Relaxed structures: Fm-3m LaS(100) on R-3m Bi(01-12)

5 cells of LaS(100) on 4 of Bi(01-12), with [031] along [2-1-10]; the film is strained by +3.3% and −2.5% in the plane and +0.0% along its normal. The learned potential PET-MAD placed the film on the substrate, for up to three pairs of terminations. DFT then relaxed up to 6 Å on each side of the interface, with the rest of the substrate held and the rest of the film rigid, and the same atoms of each slab alone.

The interface (32 Bi, 20 La and 20 S atoms), relaxed in r2SCAN+rVV10:
72
Lattice="9.0474 0 0 0 9.5832 0 0 0 35.84" pbc="T T F"
Bi 4.514 3.027 7.087
Bi 9.038 3.027 7.087
Bi 4.514 7.819 7.087
Bi 9.038 7.819 7.087
Bi 2.253 0.256 7.15
Bi 6.777 0.256 7.15
Bi 2.253 5.047 7.15
Bi 6.777 5.047 7.15
Bi 2.254 0.551 10.201
Bi 6.778 0.551 10.201
Bi 4.516 2.61 10.164
Bi 9.04 2.61 10.164
Bi 2.254 5.342 10.201
Bi 6.778 5.342 10.201
Bi 4.516 7.401 10.164
Bi 9.04 7.401 10.164
Bi 2.077 0.341 13.513
Bi 6.951 0.401 13.488
Bi 4.448 2.862 13.472
Bi 2.408 5.178 13.498
Bi 8.982 7.665 13.464
Bi 9.034 3.264 13.647
Bi 6.548 5.138 13.621
Bi 4.544 8.031 13.568
Bi 7.125 0.744 16.633
Bi 2.797 5.612 16.627
Bi 0.046 7.113 16.623
Bi 1.652 0.288 16.653
Bi 4.526 2.481 16.664
Bi 0.042 3.215 16.71
Bi 6.346 5.178 16.724
Bi 4.417 8.29 16.67
La 6.628 2.993 19.377
La 1.182 4.951 19.508
La 8.472 8.787 19.475
La 3.043 1.079 19.557
La 4.795 6.763 19.575
S 5.734 0.097 19.958
S 0.306 2.048 19.97
S 3.9 3.947 19.956
S 7.537 5.896 19.964
S 2.11 7.792 19.961
S 6.624 3.006 22.621
S 1.196 4.923 22.64
S 8.435 8.756 22.638
S 3.006 1.087 22.653
S 4.813 6.838 22.659
La 5.726 0.132 22.8
La 0.288 2.05 22.805
La 3.912 3.958 22.8
La 7.527 5.878 22.806
La 2.097 7.8 22.806
S 5.717 0.132 25.678
La 3.005 1.09 25.687
S 0.288 2.048 25.678
La 6.624 3.007 25.687
S 3.907 3.965 25.678
La 1.196 4.923 25.687
S 7.526 5.881 25.678
La 4.815 6.84 25.687
S 2.098 7.798 25.678
La 8.434 8.757 25.687
La 5.718 0.129 28.479
La 0.289 2.046 28.479
La 3.908 3.962 28.479
La 7.527 5.879 28.479
La 2.099 7.796 28.479
S 3.005 1.09 28.73
S 6.624 3.006 28.73
S 1.196 4.923 28.73
S 4.815 6.84 28.73
S 8.434 8.756 28.73

The strained slab of Fm-3m LaS(100) alone (20 La and 20 S atoms), relaxed in r2SCAN+rVV10:
40
Lattice="9.0474 0 0 0 9.5832 0 0 0 22.4" pbc="T T F"
S 5.707 0.154 6.683
S 0.278 2.071 6.683
S 3.897 3.988 6.684
S 7.516 5.904 6.684
S 2.088 7.82 6.683
La 2.992 1.112 6.927
La 6.611 3.028 6.927
La 1.183 4.946 6.927
La 4.803 6.863 6.927
La 8.421 8.78 6.927
La 5.707 0.154 9.704
La 0.278 2.07 9.704
La 3.897 3.986 9.705
La 7.516 5.904 9.705
La 2.088 7.821 9.704
S 2.993 1.112 9.751
S 6.612 3.029 9.751
S 1.183 4.946 9.75
S 4.802 6.861 9.75
S 8.421 8.779 9.751
S 5.706 0.152 12.651
La 2.994 1.11 12.66
S 0.277 2.068 12.651
La 6.613 3.027 12.66
S 3.896 3.985 12.651
La 1.185 4.944 12.66
S 7.515 5.902 12.651
La 4.804 6.86 12.66
S 2.087 7.818 12.651
La 8.422 8.777 12.66
La 5.706 0.149 15.451
La 0.278 2.066 15.451
La 3.897 3.982 15.451
La 7.516 5.899 15.451
La 2.087 7.816 15.451
S 2.994 1.11 15.702
S 6.613 3.026 15.702
S 1.185 4.943 15.702
S 4.803 6.86 15.702
S 8.422 8.776 15.702
